Relaxed structures: Im-3m W(110) on P21/c As2S3(010)

14 cells of W(110) on 2 of As2S3(010), with [1-10] along [100]; the film is strained by +3.8% and −4.7% in the plane and +0.8% along its normal. The learned potential PET-MAD placed the film on the substrate, for up to three pairs of terminations. DFT then relaxed up to 6 Å on each side of the interface, with the rest of the substrate held and the rest of the film rigid, and the same atoms of each slab alone.

The interface (As32S48W84), relaxed in r2SCAN+rVV10:
164
Lattice="4.2578 0 0 -0.1768 22.9432 0 0 0 44.8" pbc="T T F"
S 0.108 9.723 6.825
S 0.019 21.195 6.825
S 0.158 4.653 6.92
S 0.07 16.124 6.92
As 1.598 11.314 7.502
As 1.51 22.785 7.502
As 1.663 3.079 7.602
As 1.574 14.551 7.602
S 2.47 7.175 7.825
S 2.381 18.647 7.825
S 0.378 1.438 8.547
S 0.289 12.909 8.547
As 3.75 8.818 8.803
As 3.661 20.289 8.803
As 3.77 5.612 8.862
As 3.682 17.084 8.862
S 2.23 10.385 9.45
S 2.141 21.856 9.45
S 2.284 4.006 9.576
S 2.195 15.477 9.576
S 2.025 7.484 11.633
S 1.936 18.955 11.633
S 2.08 1.14 11.813
S 1.991 12.611 11.813
As 0.55 5.888 12.363
As 0.462 17.359 12.363
As 0.57 2.692 12.487
As 0.482 14.164 12.487
S 3.926 10.07 12.63
S 3.838 21.542 12.63
S 1.842 4.334 13.466
S 1.753 15.806 13.466
As 2.655 8.428 13.609
As 2.566 19.9 13.609
As 2.724 0.152 13.733
As 2.635 11.623 13.733
S 4.164 6.875 14.283
S 4.076 18.347 14.283
S 4.198 1.748 14.463
S 4.109 13.22 14.463
S -0.028 9.724 16.438
S -0.117 21.195 16.438
S 0.005 4.596 16.618
S -0.084 16.068 16.618
As 1.446 11.32 17.168
As 1.357 22.791 17.168
As 1.515 3.043 17.292
As 1.426 14.515 17.292
S 2.328 7.137 17.435
S 2.239 18.609 17.435
S 0.243 1.401 18.271
S 0.155 12.873 18.271
As 3.599 8.779 18.414
As 3.511 20.251 18.414
As 3.619 5.584 18.538
As 3.531 17.056 18.538
S 2.09 10.332 19.088
S 2.001 21.804 19.088
S 2.145 3.988 19.268
S 2.057 15.46 19.268
S 1.258 1.204 21.512
S 4.01 7.608 21.478
As 1.683 19.521 21.793
S 4.039 4.291 21.897
S 3.032 21.005 22.319
As 1.425 15.973 22.402
As 3.887 2.016 22.491
S 2.885 14.353 22.489
S 2.864 17.722 22.52
As 2.295 7.286 22.695
As 2.275 4.88 23.101
S 0.388 11.985 23.097
As 1.848 11.092 24.537
As 3.475 13.259 24.551
As 0.311 22.31 24.96
S 4.172 9.09 25.123
S 0.974 15.821 25.078
S 0.182 19.035 25.133
S 0.498 2.649 25.188
S 0.304 5.91 25.171
W 0.324 14.109 26.746
W 2.574 2.652 26.831
W 2.529 5.916 26.832
W 0.375 10.815 26.84
W 2.462 12.431 26.829
W 0.335 17.354 26.837
W 2.449 19.009 26.822
W 2.422 22.301 26.803
W 0.454 0.987 26.903
W 0.428 4.294 26.931
W 0.404 7.552 26.897
W 2.5 9.162 26.879
W 2.483 15.742 26.902
W 0.305 20.666 26.881
W 2.474 14.092 29.046
W 2.455 17.389 29.049
W 2.579 0.999 29.063
W 0.439 2.623 29.131
W 2.55 4.277 29.063
W 0.405 5.922 29.144
W 2.519 7.556 29.064
W 0.361 9.224 29.118
W 2.485 10.839 29.06
W 0.346 12.48 29.096
W 0.352 15.726 29.112
W 0.304 19.019 29.108
W 2.429 20.658 29.053
W 0.288 22.294 29.125
W 0.447 0.992 31.333
W 0.419 4.269 31.331
W 0.39 7.555 31.329
W 0.364 10.835 31.324
W 2.481 12.478 31.347
W 0.343 14.109 31.316
W 2.465 15.745 31.347
W 0.321 17.386 31.32
W 2.437 19.023 31.343
W 0.298 20.661 31.33
W 2.564 2.63 31.354
W 2.534 5.917 31.362
W 2.502 9.201 31.355
W 2.412 22.296 31.352
W 2.574 0.998 33.594
W 0.432 2.637 33.594
W 2.548 4.276 33.594
W 0.407 5.914 33.594
W 2.523 7.553 33.594
W 0.381 9.192 33.594
W 2.498 10.831 33.594
W 0.356 12.47 33.594
W 2.472 14.109 33.594
W 0.331 15.747 33.594
W 2.447 17.386 33.594
W 0.306 19.025 33.594
W 2.422 20.664 33.594
W 0.28 22.303 33.594
W 0.445 0.996 35.837
W 2.561 2.635 35.837
W 0.42 4.274 35.837
W 2.536 5.913 35.837
W 0.394 7.551 35.837
W 2.511 9.19 35.837
W 0.369 10.829 35.837
W 2.485 12.468 35.837
W 0.344 14.107 35.837
W 2.46 15.745 35.837
W 0.319 17.384 35.837
W 2.435 19.023 35.837
W 0.293 20.662 35.837
W 2.409 22.301 35.837
W 2.573 0.996 38.005
W 0.432 2.635 38.005
W 2.548 4.274 38.005
W 0.406 5.913 38.005
W 2.523 7.551 38.005
W 0.381 9.19 38.005
W 2.498 10.829 38.005
W 0.356 12.468 38.005
W 2.472 14.107 38.005
W 0.331 15.745 38.005
W 2.447 17.384 38.005
W 0.305 19.023 38.005
W 2.422 20.662 38.005
W 0.28 22.301 38.005

The strained slab of Im-3m W(110) alone (W84), relaxed in r2SCAN+rVV10:
84
Lattice="4.2578 0 0 -0.1768 22.9432 0 0 0 25.6" pbc="T T F"
W 0.445 0.997 7.228
W 2.562 2.636 7.228
W 0.42 4.275 7.228
W 2.537 5.914 7.228
W 0.395 7.553 7.228
W 2.511 9.192 7.228
W 0.37 10.831 7.228
W 2.486 12.47 7.228
W 0.344 14.108 7.228
W 2.461 15.747 7.228
W 0.319 17.385 7.228
W 2.436 19.024 7.228
W 0.294 20.663 7.228
W 2.41 22.301 7.228
W 2.574 1.002 9.416
W 0.433 2.64 9.416
W 2.549 4.279 9.416
W 0.407 5.918 9.416
W 2.524 7.556 9.416
W 0.382 9.195 9.416
W 2.498 10.834 9.416
W 0.357 12.473 9.416
W 2.473 14.111 9.416
W 0.332 15.75 9.416
W 2.448 17.389 9.416
W 0.306 19.028 9.416
W 2.423 20.667 9.416
W 0.281 22.306 9.416
W 0.445 1.001 11.671
W 2.562 2.64 11.671
W 0.42 4.279 11.671
W 2.536 5.918 11.671
W 0.395 7.557 11.671
W 2.511 9.195 11.671
W 0.37 10.834 11.671
W 2.486 12.473 11.672
W 0.344 14.112 11.671
W 2.461 15.751 11.672
W 0.319 17.389 11.672
W 2.435 19.028 11.672
W 0.294 20.667 11.672
W 2.41 22.306 11.672
W 2.574 1.003 13.927
W 0.433 2.642 13.927
W 2.549 4.281 13.927
W 0.407 5.92 13.927
W 2.524 7.559 13.927
W 0.382 9.197 13.927
W 2.499 10.836 13.927
W 0.357 12.475 13.927
W 2.473 14.114 13.927
W 0.332 15.752 13.927
W 2.448 17.391 13.927
W 0.306 19.03 13.927
W 2.423 20.669 13.927
W 0.281 22.308 13.927
W 0.446 1.001 16.169
W 2.562 2.64 16.169
W 0.42 4.279 16.169
W 2.537 5.918 16.169
W 0.395 7.557 16.169
W 2.511 9.195 16.169
W 0.37 10.834 16.169
W 2.486 12.473 16.169
W 0.344 14.112 16.169
W 2.461 15.751 16.169
W 0.319 17.389 16.169
W 2.436 19.028 16.169
W 0.294 20.667 16.169
W 2.41 22.306 16.169
W 2.574 1.001 18.338
W 0.433 2.64 18.338
W 2.549 4.279 18.338
W 0.407 5.918 18.338
W 2.524 7.556 18.338
W 0.382 9.195 18.338
W 2.498 10.834 18.338
W 0.357 12.473 18.338
W 2.473 14.112 18.338
W 0.332 15.751 18.338
W 2.448 17.389 18.338
W 0.306 19.028 18.338
W 2.423 20.667 18.338
W 0.281 22.306 18.338
